Relaxed crystal structures

SrBi2O4 (P42/mbc), relaxed in r2SCAN+rVV10:
{"group": "P4_2/mbc", "cell": {"a": 9.561, "c": 6.569}, "sites": [["Sr", "4d", 0, 0.5, 0.25], ["Bi", "8h", 0.1868, 0.1758, 0], ["O", "8g", 0.6821, 0.1821, 0.25], ["O", "8h", 0.1016, 0.6608, 0]]}

SrBi2O4 (Pbam), no spin, relaxed in r2SCAN+rVV10:
{"group": "Pbam", "cell": {"a": 11.1, "b": 7.454, "c": 6.797}, "sites": [["Sr", "4f", 0, 0.5, 0.2513], ["Bi", "4g", 0.2232, 0.1352, 0], ["Bi", "4h", 0.7952, 0.1151, 0.5], ["O", "8i", 0.6907, 0.1797, 0.2414], ["O", "4g", 0.0973, 0.6816, 0], ["O", "4h", 0.3525, 0.1076, 0.5]]}

SrBi2O4 (Pnma), relaxed in r2SCAN+rVV10:
{"group": "Pnma", "cell": {"a": 12.68, "b": 3.434, "c": 10.477}, "sites": [["Sr", "4c", 0.1188, 0.25, 0.1076], ["Bi", "4c", 0.3639, 0.25, 0.9259], ["Bi", "4c", 0.8653, 0.25, 0.2111], ["O", "4c", 0.2799, 0.25, 0.7522], ["O", "4c", 0.0407, 0.25, 0.8763], ["O", "4c", 0.7849, 0.25, 0.0337], ["O", "4c", 0.5496, 0.25, 0.1541]]}

Bi2O3 (Pnma), relaxed in r2SCAN+rVV10:
{"group": "Pnma", "cell": {"a": 12.579, "b": 3.464, "c": 7.575}, "sites": [["Bi", "4c", 0.2496, 0.25, 0.9833], ["Bi", "4c", 0.9877, 0.25, 0.2079], ["O", "4c", 0.9212, 0.25, 0.941], ["O", "4c", 0.1371, 0.25, 0.7704], ["O", "4c", 0.6747, 0.25, 0.142]]}

BiO2 (P4/m), relaxed in r2SCAN+rVV10:
{"group": "P4/m", "cell": {"a": 11.706, "c": 3.394}, "sites": [["Bi", "4j", 0.3597, 0.1913, 0], ["Bi", "4k", 0.1491, 0.3419, 0.5], ["O", "4j", 0.1821, 0.2131, 0], ["O", "4j", 0.5349, 0.2006, 0], ["O", "4k", 0.3398, 0.3085, 0.5], ["O", "4k", 0.363, 0.0767, 0.5]]}

Sr4Bi6O13 (Amm2), relaxed in r2SCAN+rVV10:
{"group": "Amm2", "cell": {"a": 7.309, "b": 17.891, "c": 6.134}, "sites": [["Sr", "8f", 0.2474, 0.2124, 0], ["Bi", "4d", 0, 0.1089, 0.4535], ["Bi", "4e", 0.5, 0.11, 0.4389], ["Bi", "4c", 0.2711, 0, -0.0617], ["O", "4d", 0, 0.2122, 0.2935], ["O", "4e", 0.5, 0.2151, 0.2992], ["O", "8f", 0.2426, 0.1478, 0.6397], ["O", "8f", 0.2691, 0.0852, 0.1685], ["O", "2a", 0, 0, -0.1561]]}

Sr3Bi4O9 (P3), relaxed in r2SCAN+rVV10:
{"group": "P3", "cell": {"a": 9.582, "c": 3.477}, "sites": [["Sr", "3d", 0.2313, 0.1828, 0], ["Bi", "3d", 0.3353, 0.8984, 0.4768], ["Bi", "1c", "2/3", "1/3", 0.3752], ["O", "3d", 0.1577, 0.9672, 0.5029], ["O", "3d", 0.4713, 0.1469, 0.062], ["O", "3d", 0.1943, 0.745, 0.0092]]}
